Relaxed structures from a DFT study of Be on Ga's site at the Ga core of the 90° Shockley partial in GaAs (F-43m)

They can include metastable forms and reference structures, such as a clean host or a free molecule. Learned potentials proposed many of the starting structures, and made any amorphous part.

The defect in the dipole's cell (As288BeGa287, charge -1), relaxed in r2SCAN:
576
Lattice="19.6274 -19.6999 0.0151 21.968 19.6999 -0.0305 0 0 16.0337" pbc="T T T"
As 20.437 -16.825 0.01
Ga 22.734 -16.002 0.01
As 15.682 -13.529 0.01
As 22.632 -13.543 0.007
Ga 18.007 -12.709 0.011
As 10.981 -10.246 0.022
As 17.973 -10.249 0.008
Ga 20.295 -9.436 0.006
As 20.327 -6.976 0.006
As 27.203 -6.998 -0.001
Ga 22.645 -6.155 0.002
Ga 29.504 -6.207 0.018
Ga 8.596 -6.104 0.018
Ga 15.706 -6.134 0.001
As 8.508 -3.651 0.018
As 22.765 -3.693 0.001
As 29.561 -3.747 0.012
Ga 3.81 -2.859 0.014
Ga 18.19 -2.866 0
Ga 25.085 -2.866 -0.007
As 18.53 -0.422 0
Ga 1.11 0.416 0.022
As 35.446 2.829 0.004
As 21.137 2.871 -0.005
Ga 16.625 3.749 -0.003
Ga 23.467 3.708 -0.007
Ga 37.76 3.713 -0.012
As 30.601 6.11 0.03
As 16.706 6.184 0.004
As 23.579 6.163 -0.003
Ga 18.996 6.988 -0.003
Ga 25.908 6.979 0.002
Ga 32.939 6.965 0
As 12.122 9.382 -0.015
As 19.02 9.436 0.002
As 25.946 9.44 -0.002
Ga 14.413 10.186 0.024
Ga 21.316 10.264 -0.007
Ga 28.271 10.268 0.01
As 21.279 12.72 -0.01
As 28.247 12.731 -0.006
Ga 16.68 13.457 -0.01
Ga 23.581 13.547 -0.012
As 23.473 16.001 -0.022
Ga 18.846 16.797 -0.02
As 3.45 -0.412 0.077
Ga 7.926 0.471 0.058
Ga 30.585 3.624 0.085
As 14.398 12.632 0.067
Ga 31.87 -3.019 0.215
Ga 13.862 0.632 0.277
As 32.427 -0.628 0.723
Ga 11.608 0.679 1.303
As 34.721 -0.616 1.742
As 10.898 3.004 1.755
Ga 12.18 -6.039 1.944
As 12.242 -3.56 1.853
As 28.79 -0.475 1.948
Ga 24.325 0.426 1.932
Ga 6.536 3.734 1.914
Ga 13.158 3.809 1.948
Ga 8.735 6.969 1.896
As 16.985 -16.814 2.011
Ga 19.293 -15.986 2.015
As 19.175 -13.533 2.012
As 26.06 -13.518 1.985
Ga 14.475 -12.739 2.016
Ga 21.485 -12.719 2.007
As 14.468 -10.257 2.01
As 21.444 -10.262 2.007
As 28.311 -10.288 1.98
Ga 30.611 -9.522 1.995
Ga 9.818 -9.38 2.03
Ga 16.805 -9.43 2.014
Ga 23.749 -9.44 2.004
As 30.604 -7.09 2.006
As 16.842 -6.962 2.019
As 23.771 -6.985 2.005
As 9.83 -6.889 2.017
Ga 19.181 -6.152 2.012
Ga 26.077 -6.181 2
As 5.028 -3.662 2.026
As 19.307 -3.691 2.016
As 26.167 -3.721 1.998
Ga 35.103 -3.037 2.007
Ga 21.644 -2.858 2.001
Ga 28.47 -2.935 2.013
Ga 14.684 -2.801 1.979
As 21.971 -0.409 1.984
Ga 17.49 0.411 2.03
Ga 39.273 0.432 1.971
As 4.263 2.875 1.99
As 17.708 2.869 2.001
As 24.634 2.874 1.987
Ga 34.156 3.578 2.008
Ga 20.009 3.696 2.003
Ga 27.006 3.673 1.997
As 27.087 6.142 2
As 34.102 6.079 1.995
As 13.262 6.232 1.991
As 20.124 6.153 2.002
Ga 15.56 6.977 2.007
Ga 22.43 6.987 2.002
Ga 29.435 6.95 2.041
As 15.577 9.414 2.023
As 22.47 9.446 2
As 29.463 9.437 2.014
Ga 17.863 10.236 2.006
Ga 24.784 10.275 2.001
As 17.829 12.685 2.006
As 24.761 12.736 1.995
Ga 20.112 13.523 1.995
Ga 27.08 13.578 2.001
As 20.003 15.977 1.983
Ga 22.283 16.818 1.98
As 21.957 19.274 1.985
Ga 32.887 -6.31 2.113
Ga 7.349 -2.773 2.058
As 15.2 -0.393 2.058
Ga 4.659 0.428 2.062
As 31.708 2.774 2.138
As 32.853 -3.876 2.238
As 7.043 -0.322 2.191
Ga 31.033 0.398 2.453
As 11.742 -0.337 3.622
Ga 11.194 -2.726 3.909
As 38.074 -0.429 3.914
Ga 27.645 0.406 3.903
Ga 35.692 0.416 3.88
As 14.261 2.874 3.938
Ga 9.886 3.774 3.859
As 9.843 6.215 3.929
As 20.451 -16.822 4.015
Ga 22.751 -15.998 4.011
As 15.679 -13.54 4.015
As 22.627 -13.547 4.012
Ga 18.005 -12.718 4.014
Ga 24.924 -12.733 3.996
As 10.982 -10.256 4.027
As 17.975 -10.259 4.013
As 24.87 -10.283 4.005
Ga 27.169 -9.497 3.987
Ga 13.307 -9.38 4.006
Ga 20.296 -9.443 4.01
As 27.161 -7.058 4.002
As 20.33 -6.984 4.01
As 13.325 -6.893 3.984
Ga 29.467 -6.341 4.009
Ga 22.644 -6.156 4.006
Ga 15.683 -6.104 4.021
Ga 8.675 -5.988 4.026
As 29.46 -3.923 4
As 36.234 -3.769 4.031
As 22.761 -3.699 4.002
As 15.779 -3.639 4.029
As 8.7 -3.482 4.028
Ga 3.786 -2.872 4.017
Ga 25.075 -2.878 3.998
Ga 18.161 -2.847 4.017
As 3.447 -0.419 4.015
As 25.347 -0.423 3.973
Ga 1.131 0.422 3.994
Ga 14.042 0.403 4.044
Ga 20.868 0.42 4.022
As 28.147 2.831 4.025
As 21.15 2.872 4.002
As 35.416 2.86 3.996
As 7.583 3.004 3.978
Ga 16.558 3.679 3.994
Ga 23.481 3.703 3.995
Ga 37.757 3.702 3.978
As 16.674 6.135 4.008
As 23.594 6.165 4
Ga 12.129 7.002 3.993
Ga 18.971 6.957 4.004
Ga 25.923 6.991 4.001
Ga 32.941 6.951 4.009
As 12.125 9.434 4.006
As 19.007 9.411 4.005
As 25.969 9.461 4.001
Ga 14.432 10.186 4.035
Ga 21.303 10.249 4.004
Ga 28.3 10.308 4.01
As 21.269 12.706 3.999
As 28.307 12.792 3.999
Ga 16.684 13.478 4.018
Ga 23.57 13.535 3.996
As 23.455 15.988 3.987
Ga 18.849 16.818 3.98
As 18.52 -0.404 4.073
Ga 30.568 3.615 4.132
As 30.596 6.102 4.073
As 14.42 12.618 4.077
Ga 31.668 -3.047 4.241
Ga 8.068 0.617 4.287
As 31.154 -0.64 4.77
Ga 10.305 0.605 5.331
As 28.85 -0.623 5.762
As 34.776 -0.479 5.928
Ga 39.252 0.421 5.928
As 10.931 2.93 5.889
As 16.964 -16.823 6.015
Ga 19.281 -15.997 6.017
As 19.166 -13.541 6.021
As 26.048 -13.508 6.022
Ga 14.512 -12.697 6.019
Ga 21.478 -12.728 6.017
As 21.436 -10.27 6.017
As 28.31 -10.271 5.999
As 14.487 -10.23 6.007
Ga 30.61 -9.493 6.026
Ga 9.818 -9.384 6.03
Ga 16.821 -9.421 6.015
Ga 23.74 -9.45 6.007
As 30.602 -7.06 6.038
As 16.857 -6.962 6.01
As 23.758 -6.998 6.012
As 9.828 -6.893 6.028
Ga 19.191 -6.152 6.013
Ga 26.064 -6.212 6.007
Ga 12.176 -6.04 6.007
As 26.128 -3.762 6.009
As 5 -3.695 6.015
As 19.318 -3.696 6.009
As 12.227 -3.554 6.003
Ga 28.426 -3.03 5.985
Ga 21.653 -2.865 6.009
Ga 35.077 -2.945 6.018
Ga 7.308 -2.803 6.013
As 21.987 -0.417 6.017
Ga 24.304 0.437 5.997
As 4.241 2.877 6.011
As 17.684 2.866 6.006
As 24.617 2.883 6.009
Ga 13.223 3.704 5.964
Ga 20.002 3.685 6.002
Ga 26.973 3.701 6.002
Ga 34.236 3.694 6.038
Ga 6.512 3.751 6.008
As 20.118 6.145 6.008
As 13.252 6.157 5.986
As 27.076 6.162 6.014
As 34.156 6.157 6.012
Ga 8.718 6.986 5.951
Ga 15.546 6.951 6.015
Ga 22.428 6.975 6.004
Ga 29.419 6.978 6.049
As 15.571 9.396 6.037
As 22.466 9.434 6.006
As 29.457 9.455 6.022
Ga 17.863 10.216 6.011
Ga 24.78 10.259 6.004
As 17.837 12.664 6.01
As 24.75 12.718 5.999
Ga 20.113 13.528 6.002
Ga 27.066 13.552 5.997
As 20.004 15.987 5.989
Ga 22.287 16.828 5.989
As 21.976 19.287 5.964
Ga 32.896 -6.296 6.091
Ga 14.64 -2.774 6.056
As 6.751 -0.397 6.096
Ga 4.472 0.415 6.055
Ga 17.318 0.42 6.07
As 32.866 -3.86 6.172
As 14.925 -0.326 6.195
As 31.908 2.827 6.152
Ga 32.549 0.443 6.459
As 10.2 -0.38 7.643
Ga 10.816 -2.763 7.915
As 25.506 -0.423 7.938
Ga 27.898 0.418 7.897
Ga 35.93 0.392 7.883
Ga 9.877 3.765 7.924
As 20.435 -16.825 8.027
Ga 22.731 -15.999 8.026
As 15.683 -13.529 8.027
As 22.628 -13.541 8.024
Ga 18.008 -12.71 8.028
Ga 24.914 -12.685 8.015
As 10.981 -10.245 8.039
As 17.974 -10.249 8.025
As 24.881 -10.24 8.015
Ga 13.316 -9.406 8.015
Ga 20.296 -9.436 8.023
Ga 27.188 -9.447 8.004
As 20.328 -6.977 8.023
As 27.203 -6.996 8.015
As 13.354 -6.934 7.992
Ga 22.646 -6.156 8.019
Ga 29.505 -6.207 8.035
Ga 8.596 -6.106 8.035
Ga 15.706 -6.134 8.017
As 36.226 -3.796 8.005
As 8.504 -3.652 8.035
As 15.831 -3.679 8.012
As 22.766 -3.694 8.017
As 29.561 -3.747 8.029
Ga 3.811 -2.861 8.031
Ga 18.191 -2.866 8.017
Ga 25.086 -2.868 8.009
As 18.531 -0.422 8.016
As 38.225 -0.435 7.966
Ga 1.108 0.416 8.039
Ga 20.85 0.422 8
As 35.448 2.83 8.02
As 7.63 2.88 7.998
As 21.134 2.871 8.012
As 28.184 2.858 7.982
As 14.352 2.999 8.005
Ga 16.633 3.747 8.016
Ga 23.465 3.708 8.01
Ga 37.762 3.713 8.005
As 30.602 6.11 8.047
As 9.839 6.2 7.96
As 16.706 6.183 8.021
As 23.579 6.163 8.014
Ga 12.137 6.97 7.991
Ga 18.997 6.988 8.014
Ga 25.908 6.979 8.018
Ga 32.939 6.966 8.017
As 12.131 9.404 8.003
As 19.02 9.436 8.019
As 25.946 9.44 8.015
Ga 14.425 10.198 8.042
Ga 21.316 10.264 8.01
Ga 28.271 10.267 8.027
As 21.279 12.72 8.007
As 28.246 12.73 8.011
Ga 16.684 13.461 8.007
Ga 23.581 13.546 8.005
As 23.472 16.001 7.995
Ga 18.847 16.799 7.996
As 3.448 -0.412 8.096
Ga 7.907 0.401 8.079
Ga 30.585 3.623 8.102
As 14.402 12.64 8.084
Ga 31.87 -3.018 8.231
Ga 13.881 0.618 8.288
As 32.428 -0.627 8.74
Ga 11.64 0.619 9.331
As 34.721 -0.615 9.759
As 12.24 -3.555 9.875
Ga 24.325 0.425 9.948
As 10.96 2.934 9.926
As 16.987 -16.814 10.029
Ga 19.296 -15.985 10.035
As 19.176 -13.533 10.03
As 26.049 -13.508 10.005
Ga 14.475 -12.739 10.033
Ga 21.485 -12.719 10.028
As 14.468 -10.257 10.026
As 21.445 -10.263 10.024
As 28.307 -10.266 10.006
Ga 30.615 -9.518 10.019
Ga 9.818 -9.379 10.047
Ga 16.806 -9.43 10.031
Ga 23.749 -9.439 10.025
As 30.605 -7.087 10.024
As 16.843 -6.962 10.036
As 23.772 -6.985 10.022
As 9.829 -6.888 10.035
Ga 19.181 -6.152 10.028
Ga 26.078 -6.183 10.02
Ga 12.18 -6.036 9.963
As 5.025 -3.664 10.044
As 19.307 -3.691 10.033
As 26.168 -3.723 10.015
Ga 35.104 -3.036 10.024
Ga 21.644 -2.859 10.018
Ga 28.47 -2.935 10.03
Ga 14.685 -2.803 9.997
As 28.79 -0.476 9.965
As 21.971 -0.409 10
Ga 17.497 0.412 10.048
Ga 39.273 0.433 9.989
As 4.243 2.873 10.017
As 17.705 2.869 10.025
As 24.634 2.873 10.003
Ga 34.157 3.578 10.025
Ga 20.008 3.697 10.021
Ga 27.006 3.672 10.014
Ga 6.502 3.751 9.983
Ga 13.205 3.813 9.987
As 27.087 6.142 10.017
As 34.102 6.079 10.012
As 13.265 6.234 10.02
As 20.123 6.153 10.02
Ga 8.711 6.999 9.969
Ga 15.567 6.977 10.027
Ga 22.43 6.987 10.019
As 15.578 9.415 10.042
As 22.469 9.445 10.018
As 29.463 9.437 10.031
Ga 17.865 10.236 10.024
Ga 24.783 10.274 10.018
As 17.829 12.686 10.023
As 24.76 12.735 10.013
Ga 20.113 13.523 10.013
Ga 27.079 13.576 10.019
As 20.003 15.977 10
Ga 22.284 16.818 9.998
As 21.958 19.275 10.004
Ga 32.888 -6.308 10.131
Ga 7.347 -2.781 10.083
As 15.208 -0.395 10.079
Ga 4.654 0.425 10.085
Ga 29.435 6.95 10.057
As 7.037 -0.33 10.228
As 31.708 2.774 10.154
As 32.853 -3.874 10.255
Ga 31.033 0.398 10.47
As 11.744 -0.338 11.666
Ga 11.191 -2.727 11.938
As 38.074 -0.429 11.931
Ga 27.645 0.406 11.92
Ga 35.692 0.416 11.897
As 20.451 -16.822 12.038
Ga 22.752 -15.998 12.049
As 15.679 -13.54 12.032
As 22.627 -13.547 12.033
Ga 18.005 -12.718 12.032
Ga 24.924 -12.732 12.034
As 10.982 -10.256 12.044
As 17.975 -10.259 12.03
As 24.87 -10.283 12.026
Ga 27.169 -9.497 12.024
Ga 13.307 -9.38 12.022
Ga 20.296 -9.443 12.029
As 27.161 -7.057 12.025
As 20.33 -6.984 12.027
As 13.325 -6.892 12.001
Ga 29.467 -6.341 12.029
Ga 22.644 -6.157 12.024
Ga 15.683 -6.104 12.038
Ga 8.675 -5.987 12.046
As 29.46 -3.923 12.018
As 36.234 -3.769 12.048
As 22.761 -3.7 12.019
As 15.779 -3.639 12.048
Ga 3.786 -2.872 12.038
Ga 25.075 -2.878 12.015
Ga 18.161 -2.847 12.034
As 3.447 -0.418 12.038
As 25.347 -0.423 11.989
Ga 1.131 0.423 12.013
Ga 20.869 0.42 12.039
As 28.147 2.83 12.041
As 14.261 2.871 11.986
As 21.151 2.872 12.019
As 35.417 2.86 12.013
As 7.575 3.006 12.012
Ga 16.557 3.679 12.024
Ga 23.482 3.703 12.012
Ga 37.757 3.702 11.995
Ga 9.872 3.789 11.992
As 16.674 6.135 12.03
As 9.842 6.225 11.967
As 23.594 6.165 12.017
Ga 12.131 7.004 12.027
Ga 18.971 6.957 12.023
Ga 25.923 6.991 12.018
Ga 32.941 6.951 12.025
As 12.126 9.436 12.028
As 19.007 9.411 12.024
As 25.969 9.461 12.018
Ga 21.303 10.249 12.022
Ga 28.3 10.309 12.027
As 21.269 12.706 12.017
As 28.307 12.792 12.017
Ga 16.684 13.478 12.035
Ga 23.571 13.535 12.014
As 23.456 15.989 12.004
Ga 18.849 16.818 11.997
As 8.7 -3.482 12.053
As 18.521 -0.404 12.093
Ga 14.048 0.4 12.066
Ga 30.568 3.615 12.149
As 30.596 6.102 12.09
Ga 14.432 10.187 12.055
As 14.42 12.619 12.095
Ga 31.668 -3.047 12.259
Ga 8.091 0.621 12.315
As 31.154 -0.64 12.787
Ga 10.329 0.668 13.374
As 28.85 -0.623 13.779
As 34.775 -0.48 13.944
Ga 39.251 0.42 13.946
As 16.962 -16.823 14.033
Ga 19.278 -15.997 14.038
As 19.165 -13.541 14.039
As 26.058 -13.515 14.044
Ga 14.511 -12.697 14.036
Ga 21.478 -12.728 14.039
As 21.436 -10.27 14.035
As 28.314 -10.288 14.026
As 14.487 -10.23 14.023
Ga 23.74 -9.45 14.029
Ga 9.818 -9.384 14.047
Ga 16.82 -9.421 14.032
As 16.857 -6.962 14.027
As 23.757 -6.998 14.03
As 9.829 -6.894 14.046
Ga 19.191 -6.151 14.03
Ga 26.063 -6.21 14.028
Ga 12.177 -6.041 14.025
As 26.128 -3.761 14.027
As 5.004 -3.69 14.033
As 19.318 -3.696 14.026
As 12.229 -3.557 14.025
Ga 28.425 -3.029 14.002
Ga 21.653 -2.865 14.026
Ga 35.076 -2.946 14.035
Ga 7.31 -2.788 14.039
As 21.987 -0.417 14.034
Ga 24.304 0.438 14.014
As 4.261 2.88 14.039
As 17.689 2.865 14.028
As 24.618 2.883 14.025
Ga 13.159 3.69 13.993
Ga 20.004 3.685 14.02
Ga 26.973 3.701 14.018
As 13.246 6.148 14.013
As 20.119 6.146 14.025
As 27.076 6.162 14.03
As 34.155 6.157 14.028
Ga 15.536 6.947 14.035
Ga 8.739 6.962 14.028
Ga 22.429 6.976 14.02
As 22.467 9.435 14.023
As 29.457 9.455 14.039
Ga 17.86 10.215 14.028
Ga 24.781 10.261 14.021
As 17.836 12.663 14.027
As 24.752 12.72 14.016
Ga 20.112 13.528 14.019
Ga 27.068 13.557 14.014
As 20.003 15.987 14.006
Ga 22.286 16.827 14.007
As 21.975 19.287 13.982
Ga 30.606 -9.496 14.051
As 30.602 -7.062 14.056
Ga 32.895 -6.297 14.109
Ga 14.64 -2.771 14.074
As 6.764 -0.382 14.125
Ga 4.482 0.419 14.074
Ga 17.315 0.42 14.09
As 10.851 2.982 14.052
Ga 6.545 3.738 14.08
Ga 34.235 3.694 14.055
Ga 29.419 6.978 14.065
As 15.568 9.393 14.055
As 32.865 -3.861 14.189
As 14.923 -0.324 14.22
As 31.908 2.826 14.168
Ga 32.549 0.443 14.476
As 10.202 -0.38 15.658
Ga 10.817 -2.753 15.932
Ga 27.897 0.418 15.914
Ga 35.929 0.392 15.9
Be 9.864 3.778 15.943
Ga 24.922 -12.692 16.033
As 24.884 -10.244 16.033
Ga 27.191 -9.45 16.022
Ga 13.316 -9.408 16.032
As 13.356 -6.936 16.008
As 36.224 -3.799 16.021
As 15.831 -3.68 16.029
As 25.506 -0.422 15.955
As 38.224 -0.436 15.983
Ga 20.85 0.422 16.017
As 7.791 2.947 16.016
As 28.184 2.858 15.999
As 14.348 3.008 16.015
As 9.841 6.038 15.978
Ga 12.083 6.939 16.006
